Relaxed surfaces of O5Ca2Fe2 (P-3m1)

Miller indices refer to the conventional cell with roughly a = 3.4 Å, c = 11.7 Å. A slab's termination, or an adsorbate's site, needn't be the most stable one. Unless it was free, the lattice is the bulk crystal's, which may come from another functional.

A (0001) slab (4 Ca, 4 Fe and 10 O atoms), relaxed in r2SCAN+U:
18
Lattice="3.4075 0 0 0 5.921 0 0 0 24.5797" pbc="T T F"
O 1.704 0.979 7.472
O 0 3.939 7.472
Fe 0 1.997 7.897
Fe 1.704 4.958 7.897
O 0 1.996 9.694
O 1.704 4.956 9.694
Ca 1.704 1.007 10.906
Ca 0 3.967 10.906
O 0 0.02 12.29
O 1.704 2.98 12.29
Ca 0 1.993 13.674
Ca 1.704 4.953 13.674
O 1.704 1.004 14.886
O 0 3.964 14.886
Fe 1.704 1.003 16.683
Fe 0 3.963 16.683
O 0 2.021 17.107
O 1.704 4.981 17.107

A (01-12) slab (8 Ca, 8 Fe and 20 O atoms), relaxed in r2SCAN+U:
36
Lattice="3.4075 0 0 0 12.8183 0 0 0 25.5997" pbc="T T F"
O 1.704 8.123 8.057
O 0 12.203 8.269
Ca 1.704 0.962 8.633
Fe 0 7.561 8.632
O 0 2.608 8.908
Ca 1.704 4.27 9.086
O 0 5.828 9.275
Fe 0 10.763 9.272
O 0 8.905 10.171
O 1.704 10.949 10.281
O 1.704 0.881 10.912
Fe 1.704 8.911 11.187
Ca 0 2.389 11.284
O 1.704 4.079 11.461
Ca 0 5.747 11.647
Fe 1.704 12.136 11.811
O 1.704 7.288 11.983
O 1.704 10.111 12.767
O 0 12.248 12.833
O 0 2.253 13.616
Fe 0 10.223 13.788
Ca 1.704 3.794 13.953
O 0 5.462 14.139
Ca 1.704 7.152 14.316
Fe 0 0.63 14.413
O 0 8.66 14.687
O 0 11.41 15.319
O 1.704 0.636 15.428
O 1.704 3.713 16.325
Fe 1.704 11.597 16.328
Ca 0 5.271 16.513
O 1.704 6.933 16.692
Fe 1.704 1.98 16.968
Ca 0 8.579 16.967
O 1.704 10.157 17.331
O 0 1.418 17.543

A (01-13) slab (20 Ca, 20 Fe and 50 O atoms), relaxed in r2SCAN+U:
90
Lattice="6.8315 0 0 1.7496 14.4275 0 0 0 28.6409" pbc="T T F"
O 3.427 6.78 8.014
O 6.843 6.779 8.014
Fe 1.716 6.574 8.645
Fe 5.132 6.574 8.645
Ca 3.43 3.455 9.599
Ca 6.846 3.455 9.599
O 1.721 4.948 9.61
O 5.137 4.948 9.61
Ca 3.423 0.126 9.717
Ca 6.839 0.126 9.717
O 1.719 1.728 9.737
O 5.135 1.728 9.737
O 3.462 12.924 9.66
O 6.878 12.924 9.66
O 1.734 8.163 9.987
O 5.15 8.163 9.987
Fe 3.431 8.182 10.791
Fe 6.846 8.182 10.791
Fe 3.451 11.752 10.952
Fe 6.867 11.752 10.952
Ca 1.726 5.292 11.874
Ca 5.142 5.292 11.874
O 3.457 9.915 11.91
O 6.873 9.915 11.91
O 1.73 11.978 11.881
O 5.145 11.978 11.881
O 3.433 0.353 12.016
O 6.848 0.353 12.016
O 3.434 3.569 12.011
O 6.849 3.569 12.011
O 3.434 6.828 11.986
O 6.85 6.828 11.986
Ca 1.724 1.924 12.091
Ca 5.14 1.924 12.091
Fe 1.733 10.121 13.014
Fe 5.148 10.121 13.014
Fe 1.761 13.459 13.231
Fe 5.177 13.459 13.231
Ca 3.44 7.113 14.235
Ca 6.855 7.113 14.235
O 1.73 8.748 14.155
O 5.146 8.748 14.155
O 3.45 13.716 14.193
O 6.866 13.716 14.193
O 1.733 5.447 14.32
O 5.148 5.447 14.32
Ca 3.441 3.781 14.406
Ca 6.857 3.781 14.406
O 1.765 11.606 14.448
O 5.18 11.606 14.448
O 1.735 2.146 14.485
O 5.151 2.146 14.486
Fe 3.454 11.863 15.41
Fe 6.869 11.863 15.41
Fe 1.733 0.773 15.627
Fe 5.148 0.773 15.627
O 3.447 7.325 16.63
O 6.863 7.325 16.63
Ca 1.741 8.97 16.55
Ca 5.157 8.97 16.55
O 3.448 10.541 16.625
O 6.864 10.541 16.625
O 3.424 0.979 16.731
O 6.84 0.979 16.731
O 3.447 4.066 16.655
O 6.863 4.066 16.655
Ca 1.739 5.602 16.767
Ca 5.155 5.602 16.767
O 3.485 13.344 16.76
O 6.901 13.344 16.76
Fe 1.764 13.569 17.689
Fe 5.18 13.569 17.689
Fe 3.45 2.712 17.85
Fe 6.866 2.712 17.85
O 1.731 2.731 18.654
O 5.147 2.731 18.654
O 1.746 9.166 18.904
O 5.162 9.166 18.904
Ca 3.458 10.768 18.923
Ca 6.873 10.768 18.923
O 1.744 5.946 19.031
O 5.16 5.946 19.031
Ca 3.451 7.439 19.042
Ca 6.867 7.439 19.042
O 1.753 12.397 18.981
O 5.169 12.397 18.981
Fe 1.749 4.32 19.996
Fe 5.165 4.32 19.996
O 3.454 4.114 20.627
O 6.869 4.115 20.627
